Relaxed structures: Pbam Ru5Si3(100) on P63mc AlN(10-10)

2 cells of Ru5Si3(100) on 5 of AlN(10-10), with [001] along [2-423]; the film is strained by +0.0% and −1.8% in the plane and +1.4% along its normal. The learned potential PET-MAD placed the film on the substrate, for up to three pairs of terminations. DFT then relaxed up to 6 Å on each side of the interface, with the rest of the substrate held and the rest of the film rigid, and the same atoms of each slab alone.

The strained slab of Pbam Ru5Si3(100) alone (50 Ru and 30 Si atoms), relaxed in r2SCAN+rVV10:
80
Lattice="-6.2031 4.9718 0 -3.1016 -9.9436 0 0 0 25.6" pbc="T T F"
Ru -0.941 -2.073 6.75
Ru -4.038 0.511 6.735
Si -4.256 -5.563 6.86
Si -6.885 -3.43 6.856
Si -1.749 0.083 7.2
Ru -2.614 -7.163 7.349
Si -4.789 2.747 7.283
Ru -2.495 -4.007 7.387
Ru -5.625 -1.44 7.388
Ru -6.376 -5.485 7.777
Ru -5.156 -7.779 8.235
Ru -8.915 -4.803 8.227
Ru -3.119 -1.557 8.395
Ru -6.109 1.038 8.391
Si -4.649 -3.397 8.464
Si -7.603 -0.76 8.676
Si -0.739 -1.842 9.168
Si -3.858 0.669 9.152
Ru -3.916 -5.579 9.321
Ru -6.965 -3.134 9.305
Si -3.191 -7.873 9.765
Ru -4.65 2.804 9.894
Ru -2.191 -3.584 9.987
Ru -5.316 -1.075 9.99
Si -6.219 -5.292 10.143
Ru -1.729 0.101 10.088
Ru -4.731 -3.502 10.941
Ru -5.235 -7.352 10.977
Ru -8.469 -4.761 10.977
Ru -7.885 -1.081 10.99
Si -6.325 0.795 11.147
Si -3.18 -1.639 11.153
Ru -0.733 -1.903 11.787
Ru -3.941 0.664 11.781
Si -3.908 -5.593 11.874
Si -6.986 -3.125 11.87
Si -1.486 0.407 12.476
Si -4.587 2.893 12.476
Ru -2.485 -3.899 12.642
Ru -5.586 -1.413 12.642
Ru -3.009 -7.65 12.698
Ru -6.111 -5.164 12.698
Ru -5.587 -7.631 13.627
Ru -8.688 -5.145 13.627
Ru -3.008 -1.433 13.571
Ru -6.109 1.053 13.571
Si -4.587 -3.321 13.794
Si -7.688 -0.835 13.794
Ru -3.893 -5.606 14.445
Ru -6.994 -3.12 14.445
Si -0.791 -1.867 14.42
Si -3.892 0.619 14.42
Si -3.164 -7.84 15.154
Si -6.265 -5.354 15.154
Ru -2.204 -3.578 15.257
Ru -5.306 -1.092 15.257
Ru -1.629 0.233 15.311
Ru -4.731 2.719 15.311
Ru -4.779 -3.567 16.196
Ru -7.881 -1.081 16.196
Ru -5.288 -7.273 16.284
Ru -8.39 -4.787 16.284
Si -3.167 -1.628 16.284
Si -6.269 0.858 16.284
Ru -0.789 -1.868 16.949
Ru -3.89 0.618 16.949
Si -3.869 -5.582 17.156
Si -6.97 -3.096 17.156
Si -1.565 0.319 17.756
Si -4.667 2.804 17.756
Ru -3.071 -7.726 17.942
Ru -6.172 -5.24 17.942
Ru -2.407 -3.825 17.872
Ru -5.509 -1.339 17.872
Ru -2.993 -1.397 18.612
Ru -6.094 1.089 18.612
Si -4.66 -3.452 18.655
Si -7.762 -0.966 18.655
Ru -5.712 -7.776 18.791
Ru -8.813 -5.29 18.791
